Relaxed structures from a DFT study of Cr on Ga's site at the threading mixed (a+c) dislocation in GaN (P63mc)

They can include metastable forms and reference structures, such as a clean host or a free molecule. Learned potentials proposed many of the starting structures, and made any amorphous part.

The defect in the dipole's cell (CrGa335N336, charge -1, net moment 4 μB), relaxed in r2SCAN:
672
Lattice="19.2073 -19.3712 2.4399 18.9034 19.3712 -3.2153 0 0 10.3674" pbc="T T T"
N 16.953 12 -1.866
N 21.712 9.216 -1.768
N 20.17 11.986 -1.754
N 23.338 11.995 -1.788
N 15.477 14.853 -1.815
N 18.728 14.771 -1.66
Ga 13.677 10.174 -1.552
N 21.923 14.763 -1.635
Ga 28.069 7.426 -1.489
Ga 26.461 10.152 -1.364
N 20.631 17.536 -1.435
N 17.455 17.575 -1.45
Ga 16.894 10.124 -1.274
Ga 15.336 12.958 -1.32
Ga 24.927 7.422 -1.186
Ga 23.306 10.157 -1.172
Ga 24.943 12.911 -1.181
Ga 26.645 4.717 -1.101
Ga 18.551 7.354 -1.134
Ga 21.766 7.388 -1.075
Ga 20.118 10.135 -1.143
Ga 18.574 12.902 -1.128
Ga 21.777 12.907 -1.087
Ga 17.154 15.705 -1.004
Ga 20.345 4.615 -0.9
Ga 23.527 4.647 -0.921
Ga 20.36 15.673 -0.94
Ga 28.592 2.093 -0.773
Ga 25.466 1.913 -0.675
Ga 19.083 18.455 -0.72
Ga 35.334 0.985 -0.648
Ga 32.185 1.309 -0.648
Ga 19.147 1.825 -0.611
Ga 22.308 1.867 -0.617
Ga 30.315 -0.498 -0.484
N 32.57 4.798 -0.492
Ga 21.065 -0.925 -0.283
Ga 24.227 -0.887 -0.308
Ga 27.368 -0.803 -0.321
N 7.08 4.643 -0.282
Ga 34.14 3.815 -0.179
Ga 12.852 0.538 -0.12
N 10.351 4.578 -0.112
N 8.861 7.399 -0.063
Ga 26.217 -3.628 0.032
Ga 9.883 0.841 0.033
Ga 3.568 0.92 0.046
Ga 6.732 0.912 0.038
N 31.305 -4.385 0.112
N 10.522 10.211 0.098
Ga 29.489 -3.537 0.243
N 12.117 7.329 0.22
Ga 16.794 -3.8 0.32
Ga 5.442 3.697 0.26
Ga 8.653 3.666 0.33
Ga 28.023 -6.371 0.361
N 13.709 4.415 0.402
N 29.676 4.753 0.35
N 28.006 7.451 0.448
N 13.721 10.186 0.421
Ga 7.209 6.471 0.452
Ga 11.925 3.578 0.558
Ga 10.427 6.417 0.639
N 15.329 7.287 0.594
N 26.415 10.176 0.58
N 15.375 12.973 0.648
Ga 31.272 -6.277 0.722
N 12.201 -4.773 0.724
Cr 31.287 3.711 0.704
N 16.917 10.126 0.692
Ga 15.397 -6.59 0.829
N 26.62 4.687 0.838
N 18.568 7.333 0.83
N 24.903 7.415 0.759
N 20.118 10.136 0.814
N 23.283 10.166 0.778
N 18.574 12.918 0.832
N 24.898 12.943 0.767
N 10.641 -7.439 0.884
N 17.134 4.508 0.938
Ga 29.645 6.549 0.892
N 21.766 7.375 0.88
Ga 12.081 9.212 0.866
N 21.753 12.928 0.867
N 33.478 -1.632 0.995
N 23.537 4.621 1.03
Ga 13.672 6.293 1.018
N 17.134 15.728 0.956
N 20.326 15.704 1.017
N 20.37 4.583 1.06
Ga 28.03 9.253 1.064
Ga 13.691 12.066 1.069
N 7.552 -7.393 1.241
Ga 13.844 -4.071 1.184
Ga 33.128 -3.512 1.242
N 28.617 1.998 1.171
Ga 15.275 9.18 1.19
N 19.046 18.494 1.234
Ga 12.274 -6.589 1.332
N 9.225 -4.667 1.268
N 35.362 1.034 1.312
N 32.23 1.403 1.304
N 19.172 1.781 1.348
N 22.334 1.833 1.34
N 25.489 1.872 1.282
Ga 26.524 6.528 1.33
Ga 24.887 9.246 1.35
Ga 16.932 11.987 1.35
N 30.293 -0.506 1.437
N 16.016 1.635 1.363
Ga 28.259 3.851 1.418
Ga 16.954 6.405 1.411
Ga 18.511 9.203 1.408
Ga 23.343 11.99 1.444
Ga 15.446 14.807 1.396
Ga 10.695 -9.247 1.501
N 6.16 -4.609 1.497
Ga 23.384 6.478 1.532
Ga 21.721 9.226 1.462
Ga 20.158 11.979 1.471
N 11.205 -1.986 1.566
N 24.248 -0.926 1.647
N 27.379 -0.857 1.628
Ga 15.623 3.507 1.604
Ga 20.196 6.453 1.558
Ga 18.702 14.748 1.561
Ga 21.903 14.746 1.594
N 8.06 -1.85 1.684
N 14.77 -1.36 1.712
N 17.909 -1.057 1.732
N 21.087 -0.966 1.674
Ga 35.141 -0.845 1.732
Ga 25.165 3.735 1.701
Ga 9.165 -6.508 1.781
Ga 10.83 -3.825 1.85
N 4.897 -1.833 1.758
N 12.835 0.567 1.81
Ga 18.821 3.654 1.757
Ga 22.012 3.7 1.783
N 34.103 3.884 1.773
Ga 17.43 17.54 1.775
Ga 20.602 17.514 1.792
Ga 32.106 -0.534 1.874
N 19.877 -3.751 2.026
N 23.036 -3.713 1.953
N 26.246 -3.675 1.994
N 3.595 0.943 2.002
N 6.758 0.94 1.993
N 9.898 0.882 1.984
Ga 27.152 1.037 2.006
N 23.071 -14.723 2.118
Ga 7.767 -3.71 2.135
Ga 17.676 0.829 2.115
Ga 20.812 0.911 2.091
Ga 23.973 0.952 2.062
Ga 30.34 1.549 2.064
Ga 33.861 2.033 2.105
N 19.904 -14.719 2.178
N 24.828 -11.967 2.25
N 21.623 -6.487 2.191
N 24.818 -6.459 2.175
N 29.521 -3.557 2.194
N 5.468 3.721 2.218
N 21.629 -11.978 2.263
N 23.269 -9.224 2.26
N 26.487 -9.195 2.321
N 28.059 -6.395 2.327
N 16.773 -3.881 2.257
Ga 4.631 -3.693 2.254
Ga 14.656 0.577 2.258
N 8.684 3.7 2.293
N 16.797 -14.653 2.354
N 18.472 -11.965 2.415
N 20.092 -9.245 2.354
N 18.473 -6.537 2.372
Ga 19.562 -1.884 2.448
Ga 22.725 -1.839 2.395
Ga 25.891 -1.789 2.392
Ga 29.065 -1.651 2.362
Ga 12.886 -1.409 2.412
Ga 9.708 -1.004 2.387
N 7.232 6.49 2.412
Ga 19.607 -18.448 2.514
Ga 16.397 -2.035 2.539
Ga 3.347 -0.923 2.485
Ga 6.521 -0.931 2.45
N 11.958 3.597 2.517
N 16.932 -9.254 2.61
N 30.957 3.692 2.627
N 10.463 6.433 2.606
Ga 21.473 -15.682 2.715
N 15.32 -11.935 2.731
N 31.339 -6.287 2.7
Ga 21.495 -4.622 2.695
Ga 24.674 -4.582 2.674
Ga 11.565 1.699 2.717
Ga 2.043 1.849 2.725
Ga 8.385 1.818 2.725
Ga 5.211 1.851 2.708
Ga 18.332 -15.673 2.82
Ga 23.22 -12.906 2.847
Ga 23.238 -7.37 2.845
N 15.338 -6.555 2.768
Ga 27.935 -4.488 2.802
Ga 32.558 4.678 2.805
N 29.53 6.535 2.838
N 12.117 9.202 2.838
Ga 20.055 -12.918 2.928
Ga 21.694 -10.153 2.933
Ga 24.874 -10.123 2.91
Ga 20.087 -7.411 2.949
Ga 26.445 -7.322 2.902
Ga 18.39 -4.685 2.861
Ga 7.097 4.615 2.939
Ga 28.084 -10.109 3.036
N 13.782 -9.233 3.001
N 13.725 -3.775 3.001
N 13.735 6.302 2.996
N 27.966 9.241 3.008
N 13.716 12.072 3.043
Ga 16.922 -12.882 3.149
Ga 18.545 -10.164 3.107
Ga 29.679 -7.265 3.138
Ga 10.358 4.534 3.1
N 12.199 -11.885 3.189
Ga 16.964 -7.443 3.23
N 33.114 -3.527 3.194
Ga 8.849 7.383 3.153
N 15.306 9.176 3.163
N 12.212 -6.524 3.272
Ga 15.317 -4.72 3.328
Ga 31.349 -4.409 3.345
N 26.445 6.486 3.277
N 24.851 9.233 3.297
Ga 10.488 10.201 3.31
N 16.954 11.998 3.317
Ga 15.401 -10.156 3.431
N 10.636 -9.205 3.441
N 28.064 3.727 3.365
N 16.979 6.383 3.377
Ga 12.079 7.304 3.43
N 18.524 9.198 3.37
N 21.711 9.216 3.416
N 20.17 11.986 3.429
N 23.338 11.996 3.395
N 15.481 14.845 3.368
N 15.542 3.523 3.537
Ga 29.663 4.74 3.544
N 20.18 6.429 3.516
N 23.337 6.448 3.483
N 18.73 14.769 3.524
N 21.923 14.763 3.548
Ga 13.795 -12.868 3.55
N 25.062 3.677 3.648
Ga 13.757 4.424 3.643
Ga 13.677 10.173 3.631
Ga 13.837 -7.448 3.665
N 9.104 -6.462 3.725
N 35.113 -0.81 3.683
N 18.77 3.623 3.714
N 21.946 3.656 3.737
Ga 28.046 7.444 3.692
N 20.632 17.536 3.749
N 17.457 17.571 3.734
N 10.735 -3.738 3.786
N 32.085 -0.556 3.806
Ga 15.296 7.296 3.805
Ga 26.455 10.159 3.819
Ga 12.266 -10.118 3.863
Ga 16.894 10.123 3.91
Ga 15.338 12.954 3.864
Ga 12.349 -4.729 3.97
N 20.755 0.861 4.044
N 23.905 0.894 4.017
N 27.078 0.965 3.967
N 30.262 1.323 3.992
Ga 18.55 7.354 4.05
Ga 24.918 7.423 3.996
Ga 20.117 10.135 4.04
Ga 23.303 10.158 4.011
Ga 24.941 12.913 4.002
Ga 10.707 -7.421 4.128
N 7.701 -3.66 4.081
N 17.625 0.79 4.064
N 33.839 2.096 4.051
Ga 26.616 4.712 4.084
Ga 21.762 7.389 4.109
Ga 18.574 12.901 4.056
Ga 21.776 12.907 4.097
N 4.581 -3.654 4.206
Ga 33.464 -1.712 4.208
N 14.619 0.552 4.192
Ga 17.087 4.559 4.151
Ga 17.155 15.702 4.179
Ga 20.36 15.673 4.244
N 22.669 -1.892 4.349
N 25.835 -1.851 4.347
N 28.973 -1.771 4.319
N 12.829 -1.327 4.348
N 9.649 -0.952 4.347
Ga 20.34 4.615 4.283
Ga 23.513 4.647 4.262
N 19.509 -1.938 4.403
N 3.3 -0.883 4.439
N 6.465 -0.885 4.406
Ga 28.578 2.096 4.414
N 19.633 -18.418 4.47
Ga 7.581 -7.394 4.479
Ga 9.255 -4.693 4.511
N 16.393 -2.112 4.49
Ga 35.331 0.984 4.54
Ga 25.461 1.912 4.508
Ga 19.083 18.454 4.463
N 21.445 -4.663 4.647
N 24.643 -4.619 4.634
Ga 32.189 1.279 4.553
Ga 15.991 1.713 4.585
Ga 19.146 1.824 4.573
Ga 22.306 1.867 4.567
N 21.49 -15.658 4.669
Ga 6.154 -4.626 4.732
Ga 30.313 -0.517 4.705
N 11.502 1.783 4.675
N 1.999 1.889 4.678
N 5.17 1.891 4.663
N 8.346 1.866 4.682
N 18.331 -15.636 4.77
N 23.231 -12.889 4.802
N 23.219 -7.386 4.8
N 18.315 -4.739 4.806
N 27.919 -4.546 4.773
Ga 11.152 -2.073 4.799
N 32.556 4.804 4.762
N 20.051 -12.899 4.878
N 21.682 -10.149 4.884
N 24.88 -10.121 4.868
N 20.045 -7.428 4.897
N 26.447 -7.341 4.866
Ga 8.028 -1.885 4.911
Ga 14.739 -1.282 4.95
Ga 21.064 -0.926 4.9
Ga 24.226 -0.889 4.876
Ga 27.366 -0.81 4.861
N 7.079 4.642 4.902
N 28.108 -10.111 5.002
Ga 4.868 -1.855 4.986
Ga 17.889 -0.997 4.954
Ga 34.151 3.803 5.012
N 16.901 -12.854 5.092
N 18.515 -10.159 5.052
N 29.714 -7.286 5.112
Ga 12.851 0.538 5.064
N 10.351 4.577 5.072
N 8.86 7.399 5.12
Ga 18.092 -17.499 5.227
N 16.9 -7.469 5.173
Ga 23.013 -3.677 5.18
Ga 26.216 -3.63 5.215
Ga 9.883 0.841 5.216
Ga 3.567 0.92 5.23
Ga 6.732 0.912 5.222
Ga 23.1 -14.75 5.346
N 15.203 -4.81 5.265
N 31.305 -4.388 5.295
Ga 19.864 -3.711 5.259
N 10.522 10.211 5.282
Ga 19.94 -14.754 5.412
N 15.351 -10.159 5.373
Ga 21.623 -6.462 5.423
Ga 24.801 -6.43 5.401
Ga 29.488 -3.541 5.429
Ga 5.441 3.697 5.443
N 12.117 7.329 5.404
N 13.737 -12.843 5.504
Ga 21.654 -11.991 5.495
Ga 24.835 -11.976 5.475
Ga 23.273 -9.215 5.489
Ga 26.473 -9.189 5.542
Ga 28.023 -6.373 5.545
Ga 16.794 -3.8 5.504
Ga 8.652 3.665 5.514
N 29.528 4.816 5.477
Ga 16.823 -14.701 5.59
Ga 20.115 -9.24 5.59
N 13.764 -7.477 5.606
Ga 18.494 -6.512 5.612
N 13.709 4.415 5.586
Ga 7.209 6.471 5.636
N 27.98 7.474 5.635
N 13.721 10.186 5.605
Ga 18.513 -11.988 5.654
Ga 11.925 3.578 5.742
N 12.196 -10.132 5.804
Ga 16.976 -9.272 5.849
Ga 31.181 4.093 5.85
Ga 10.427 6.417 5.823
N 15.328 7.287 5.778
N 26.406 10.185 5.764
N 15.374 12.973 5.832
Ga 31.272 -6.279 5.905
N 12.201 -4.772 5.908
N 24.893 7.419 5.942
N 16.917 10.127 5.876
Ga 15.374 -11.984 5.959
Ga 15.396 -6.59 6.013
N 26.598 4.69 6.028
N 18.566 7.334 6.014
Ga 12.081 9.212 6.049
N 20.116 10.136 5.997
N 23.28 10.168 5.962
N 18.574 12.918 6.016
N 24.895 12.946 5.951
N 10.639 -7.436 6.068
N 17.133 4.508 6.121
Ga 29.608 6.606 6.093
N 21.762 7.376 6.063
N 21.751 12.928 6.051
N 17.134 15.727 6.14
Ga 13.838 -9.274 6.245
N 33.485 -1.652 6.171
N 20.367 4.583 6.244
N 23.527 4.623 6.214
Ga 13.672 6.293 6.202
N 20.326 15.704 6.201
Ga 28.02 9.273 6.255
Ga 13.691 12.066 6.253
Ga 12.256 -11.936 6.43
N 7.55 -7.388 6.423
Ga 13.844 -4.07 6.368
Ga 33.131 -3.524 6.424
N 28.638 2.023 6.361
Ga 15.275 9.18 6.374
N 19.047 18.493 6.417
Ga 12.274 -6.588 6.515
N 9.225 -4.665 6.452
N 35.365 1.027 6.494
N 32.248 1.325 6.49
N 16.016 1.635 6.547
N 19.172 1.781 6.532
N 22.336 1.834 6.524
N 25.496 1.874 6.466
Ga 26.508 6.534 6.517
Ga 24.882 9.249 6.535
Ga 16.931 11.987 6.534
N 30.297 -0.537 6.622
Ga 28.216 3.859 6.638
Ga 16.953 6.405 6.595
Ga 18.51 9.203 6.592
Ga 21.719 9.226 6.646
Ga 23.341 11.992 6.629
Ga 15.444 14.809 6.58
Ga 10.69 -9.243 6.683
N 6.16 -4.608 6.681
Ga 20.194 6.453 6.742
Ga 23.378 6.48 6.717
Ga 20.157 11.979 6.655
Ga 18.701 14.748 6.745
N 11.205 -1.985 6.75
N 24.249 -0.926 6.83
N 27.382 -0.855 6.811
Ga 15.623 3.506 6.788
Ga 21.903 14.747 6.777
N 4.897 -1.832 6.942
N 8.06 -1.85 6.868
N 14.77 -1.36 6.896
N 17.909 -1.057 6.915
N 21.087 -0.966 6.857
Ga 35.142 -0.85 6.914
Ga 18.819 3.654 6.941
Ga 25.148 3.735 6.886
N 34.153 3.867 6.942
Ga 9.164 -6.506 6.965
Ga 10.83 -3.824 7.033
N 12.835 0.568 6.994
Ga 22.006 3.699 6.968
Ga 17.43 17.539 6.958
Ga 20.602 17.514 6.976
N 23.036 -3.712 7.137
Ga 32.112 -0.572 7.064
N 18.047 -17.454 7.18
N 19.877 -3.75 7.21
N 26.246 -3.673 7.178
N 3.596 0.943 7.185
N 6.758 0.94 7.176
N 9.898 0.882 7.168
Ga 23.978 0.952 7.245
Ga 27.166 1.038 7.186
Ga 30.374 1.522 7.206
N 23.07 -14.723 7.301
Ga 7.766 -3.71 7.319
Ga 17.677 0.829 7.299
Ga 20.813 0.911 7.275
Ga 33.851 2.022 7.28
N 19.9 -14.718 7.361
N 21.629 -11.978 7.446
N 24.827 -11.967 7.433
N 23.269 -9.223 7.444
N 21.624 -6.486 7.375
N 24.818 -6.458 7.359
N 16.773 -3.881 7.441
Ga 4.63 -3.692 7.437
N 29.519 -3.563 7.381
Ga 14.656 0.577 7.442
N 5.47 3.721 7.401
N 16.782 -14.649 7.533
N 20.092 -9.245 7.537
N 26.487 -9.196 7.504
N 28.058 -6.397 7.51
N 8.685 3.7 7.477
N 18.473 -11.965 7.599
N 18.474 -6.536 7.555
Ga 19.562 -1.884 7.632
Ga 22.725 -1.839 7.579
Ga 25.892 -1.787 7.575
Ga 29.063 -1.659 7.552
Ga 12.886 -1.408 7.595
Ga 9.708 -1.004 7.571
Ga 6.521 -0.931 7.634
N 7.232 6.49 7.596
Ga 19.605 -18.447 7.698
Ga 16.397 -2.035 7.723
Ga 3.347 -0.923 7.669
N 11.958 3.597 7.701
N 31.08 3.713 7.659
N 16.935 -9.252 7.792
N 10.464 6.433 7.79
Ga 21.471 -15.682 7.898
N 15.331 -11.926 7.903
N 31.339 -6.287 7.884
Ga 21.496 -4.622 7.878
Ga 24.674 -4.581 7.858
Ga 11.565 1.7 7.901
Ga 2.044 1.849 7.908
Ga 8.385 1.818 7.908
Ga 5.212 1.851 7.891
Ga 18.327 -15.669 7.999
Ga 23.22 -12.906 8.031
Ga 23.238 -7.37 8.029
N 15.338 -6.556 7.952
Ga 18.39 -4.684 8.044
Ga 27.933 -4.491 7.986
Ga 32.684 4.69 7.994
N 29.562 6.502 8.031
N 12.117 9.203 8.022
Ga 20.056 -12.917 8.112
Ga 21.694 -10.153 8.117
Ga 24.874 -10.123 8.094
Ga 20.088 -7.41 8.133
Ga 26.444 -7.323 8.086
Ga 7.098 4.616 8.123
Ga 28.084 -10.109 8.22
N 13.782 -9.235 8.186
N 13.726 -3.775 8.184
N 13.735 6.303 8.18
N 27.975 9.23 8.195
N 13.716 12.074 8.227
Ga 16.927 -12.882 8.334
Ga 18.547 -10.163 8.291
Ga 29.679 -7.266 8.322
Ga 10.359 4.534 8.284
Ga 8.85 7.383 8.337
N 15.307 9.177 8.347
N 12.186 -11.884 8.372
Ga 16.966 -7.441 8.413
N 33.112 -3.526 8.378
N 12.212 -6.524 8.455
Ga 15.317 -4.72 8.512
Ga 31.348 -4.409 8.529
N 26.456 6.488 8.459
N 24.854 9.231 8.481
Ga 10.489 10.202 8.494
Ga 15.408 -10.145 8.616
N 10.631 -9.201 8.624
N 28.136 3.761 8.574
N 16.98 6.383 8.561
Ga 12.079 7.305 8.613
N 18.525 9.198 8.554
Ga 13.822 -12.791 8.738
N 15.544 3.523 8.721
N 20.183 6.429 8.7
N 23.344 6.449 8.668
Ga 13.837 -7.447 8.849
N 25.086 3.682 8.832
Ga 13.758 4.424 8.827
Ga 29.792 4.702 8.783
N 9.103 -6.46 8.909
N 35.114 -0.813 8.866
N 18.773 3.624 8.899
N 21.955 3.658 8.922
Ga 12.261 -10.108 9.047
N 10.735 -3.737 8.97
N 32.084 -0.551 9
Ga 15.296 7.296 8.989
N 27.084 0.973 9.143
N 30.267 1.337 9.132
Ga 12.349 -4.728 9.153
N 17.626 0.79 9.248
N 20.756 0.862 9.228
N 23.909 0.897 9.2
N 33.853 2.091 9.225
Ga 10.707 -7.418 9.312
N 7.7 -3.659 9.265
Ga 17.09 4.559 9.335
N 4.581 -3.653 9.389
Ga 33.464 -1.705 9.399
N 14.62 0.552 9.375
N 22.671 -1.89 9.533
N 25.838 -1.846 9.53
N 28.979 -1.762 9.508
N 12.829 -1.327 9.531
N 9.649 -0.952 9.531
N 19.51 -1.937 9.586
N 3.3 -0.883 9.623
N 6.465 -0.884 9.59
N 19.634 -18.42 9.654
Ga 7.577 -7.388 9.665
Ga 9.255 -4.692 9.695
N 16.393 -2.111 9.673
N 21.446 -4.661 9.831
N 24.645 -4.617 9.818
Ga 15.991 1.713 9.769
N 5.171 1.891 9.846
N 21.495 -15.659 9.852
N 18.346 -15.639 9.948
Ga 6.153 -4.624 9.916
N 11.502 1.783 9.859
N 2.001 1.889 9.862
N 8.347 1.866 9.865
N 23.232 -12.889 9.986
N 23.22 -7.385 9.984
N 18.316 -4.738 9.989
N 27.92 -4.544 9.957
Ga 11.152 -2.072 9.983
N 20.055 -12.899 10.062
N 21.683 -10.149 10.068
N 24.881 -10.12 10.052
N 20.046 -7.427 10.08
N 26.448 -7.34 10.05
Ga 8.028 -1.884 10.094
Ga 14.74 -1.281 10.133
Ga 17.889 -0.996 10.137
N 18.517 -10.158 10.235
N 28.109 -10.11 10.186
Ga 4.868 -1.855 10.17
N 16.907 -12.855 10.276
N 29.714 -7.285 10.296
Ga 18.092 -17.501 10.41
N 16.901 -7.468 10.356
N 15.203 -4.81 10.449
Ga 19.865 -3.711 10.443
Ga 23.014 -3.676 10.364
Ga 23.103 -14.75 10.53
Ga 19.949 -14.754 10.596
N 15.357 -10.156 10.557
Ga 21.624 -6.461 10.607
Ga 24.802 -6.429 10.585
N 13.757 -12.827 10.664
Ga 21.656 -11.99 10.679
Ga 24.836 -11.976 10.659
Ga 23.274 -9.214 10.673
Ga 26.474 -9.188 10.726
Ga 16.852 -14.705 10.78
Ga 18.518 -11.987 10.838
Ga 20.117 -9.239 10.774
N 13.765 -7.477 10.789
Ga 18.495 -6.511 10.796
N 12.2 -10.136 10.986
Ga 16.98 -9.269 11.035
Ga 15.387 -11.977 11.158
Ga 13.841 -9.274 11.43
Ga 12.279 -11.941 11.621
N 18.052 -17.456 12.363
